Relaxed structures: Pm-3m KMgF3(100) on P4mm BaTiO3(100)

5 cells of KMgF3(100) on 5 of BaTiO3(100), with [01-2] along [02-1]; the film is strained by +2.2% and +0.7% in the plane and −0.6% along its normal. The learned potential PET-MAD placed the film on the substrate, for up to three pairs of terminations. DFT then relaxed up to 6 Å on each side of the interface, with the rest of the substrate held and the rest of the film rigid, and the same atoms of each slab alone.

The strained slab of Pm-3m KMgF3(100) alone (75 F, 25 K and 25 Mg atoms), relaxed in r2SCAN+rVV10:
125
Lattice="-7.9523 4.0379 0 -3.9762 -8.0758 0 0 0 32" pbc="T T F"
F -7.928 -5.995 7.114
F -4.747 -3.572 7.114
F -10.314 -2.764 7.114
F -1.566 -1.149 7.114
F -7.133 -0.342 7.114
K -5.143 -6.398 7.206
K -1.962 -3.976 7.206
K -7.529 -3.168 7.206
K -4.348 -0.745 7.206
K -6.733 2.485 7.206
F -3.951 -8.014 9.098
Mg -7.927 -5.995 9.071
F -3.554 -5.188 9.097
F -6.337 -4.784 9.098
F -9.12 -4.38 9.097
Mg -4.746 -3.572 9.071
Mg -10.313 -2.765 9.071
F -3.156 -2.361 9.098
F -5.939 -1.957 9.097
F -8.722 -1.554 9.098
Mg -1.565 -1.149 9.071
Mg -7.132 -0.342 9.071
F -2.758 0.466 9.097
F -5.542 0.869 9.098
F -8.325 1.273 9.097
K -5.143 -6.398 11.069
F -7.927 -5.995 11.055
K -1.962 -3.975 11.069
F -4.746 -3.572 11.055
K -7.529 -3.168 11.069
F -10.313 -2.765 11.055
F -1.565 -1.149 11.055
K -4.348 -0.745 11.069
F -7.132 -0.342 11.055
K -6.733 2.485 11.069
F -3.951 -8.014 13.026
Mg -7.927 -5.995 13.026
F -3.553 -5.187 13.026
F -6.336 -4.784 13.026
F -9.12 -4.38 13.026
Mg -4.746 -3.572 13.026
Mg -10.312 -2.765 13.026
F -3.155 -2.361 13.026
F -5.939 -1.957 13.026
F -8.722 -1.553 13.026
Mg -1.565 -1.149 13.026
Mg -7.131 -0.342 13.026
F -2.758 0.466 13.026
F -5.541 0.87 13.026
F -8.324 1.273 13.026
K -5.143 -6.399 14.99
F -7.927 -5.995 14.99
K -1.962 -3.976 14.99
F -4.746 -3.572 14.99
K -7.529 -3.168 14.99
F -10.312 -2.765 14.99
F -1.565 -1.149 14.99
K -4.348 -0.746 14.99
F -7.131 -0.342 14.99
K -6.734 2.485 14.99
F -3.951 -8.014 16.954
Mg -7.927 -5.995 16.954
F -3.553 -5.187 16.954
F -6.336 -4.784 16.954
F -9.12 -4.38 16.954
Mg -4.746 -3.572 16.954
Mg -10.312 -2.765 16.954
F -3.155 -2.361 16.954
F -5.939 -1.957 16.954
F -8.722 -1.553 16.954
Mg -1.565 -1.149 16.954
Mg -7.131 -0.342 16.954
F -2.758 0.466 16.954
F -5.541 0.87 16.954
F -8.324 1.273 16.954
K -5.143 -6.399 18.918
F -7.927 -5.995 18.918
K -1.962 -3.976 18.918
F -4.746 -3.572 18.918
K -7.529 -3.168 18.918
F -10.312 -2.765 18.918
F -1.565 -1.149 18.918
K -4.348 -0.746 18.918
F -7.131 -0.342 18.918
K -6.734 2.485 18.918
F -3.952 -8.014 20.891
Mg -7.924 -5.995 20.883
F -3.555 -5.191 20.892
F -6.337 -4.783 20.891
F -9.122 -4.383 20.892
Mg -4.743 -3.572 20.883
Mg -10.31 -2.765 20.883
F -3.156 -2.36 20.891
F -5.941 -1.96 20.892
F -8.723 -1.553 20.891
Mg -1.562 -1.15 20.883
Mg -7.129 -0.342 20.883
F -2.76 0.463 20.892
F -5.542 0.87 20.891
F -8.327 1.27 20.892
F -7.927 -5.995 22.849
F -4.746 -3.572 22.849
F -10.312 -2.765 22.849
F -1.565 -1.149 22.849
F -7.131 -0.342 22.849
K -5.145 -6.4 22.906
K -1.964 -3.977 22.906
K -7.53 -3.169 22.906
K -4.35 -0.747 22.906
K -6.735 2.484 22.906
Mg -7.929 -5.995 24.777
Mg -4.748 -3.572 24.777
Mg -10.314 -2.765 24.777
Mg -1.567 -1.149 24.777
Mg -7.133 -0.342 24.777
F -3.953 -8.013 24.888
F -3.558 -5.19 24.877
F -6.338 -4.783 24.888
F -9.125 -4.382 24.877
F -3.157 -2.36 24.888
F -5.944 -1.96 24.877
F -8.724 -1.552 24.888
F -2.763 0.463 24.877
F -5.543 0.87 24.888
F -8.33 1.271 24.877
